Relaxed crystal structures

Na2TcO3 (C2/m), relaxed in r2SCAN:
{"group": "C2/m", "cell": {"a": 5.422, "b": 9.383, "c": 5.641, "beta": 109.03}, "sites": [["Tc", "4g", 0.5, 0.1671, 0], ["Na", "2a", 0, 0, 0], ["Na", "2d", 0.5, 0, 0.5], ["Na", "4h", 0.5, 0.3416, 0.5], ["O", "8j", 0.7459, 0.1838, 0.7923], ["O", "4i", 0.7043, 0, 0.2092]]}

NaOsO3 (R-3), relaxed in r2SCAN:
{"group": "R-3", "cell": {"a": 5.302, "c": 15.428}, "sites": [["Na", "6c", 0, 0, 0.3616], ["Os", "6c", 0, 0, 0.1625], ["O", "18f", 0.3248, 0.0436, 0.2349]]}

NaOsO3 (Pnna), relaxed in r2SCAN:
{"group": "Pnna", "cell": {"a": 5.277, "b": 5.386, "c": 8.372}, "sites": [["Os", "4c", 0.25, 0, 0.0995], ["Na", "4c", 0.25, 0, 0.6808], ["O", "4d", 0.3649, 0.25, 0.25], ["O", "8e", 0.4303, 0.178, 0.9279]]}

NaRuO3 (Pnna), relaxed in r2SCAN:
{"group": "Pnna", "cell": {"a": 5.221, "b": 5.394, "c": 8.302}, "sites": [["Ru", "4c", 0.25, 0, 0.0991], ["Na", "4c", 0.25, 0, 0.6798], ["O", "4d", 0.3679, 0.25, 0.25], ["O", "8e", 0.4307, 0.1773, 0.927]]}
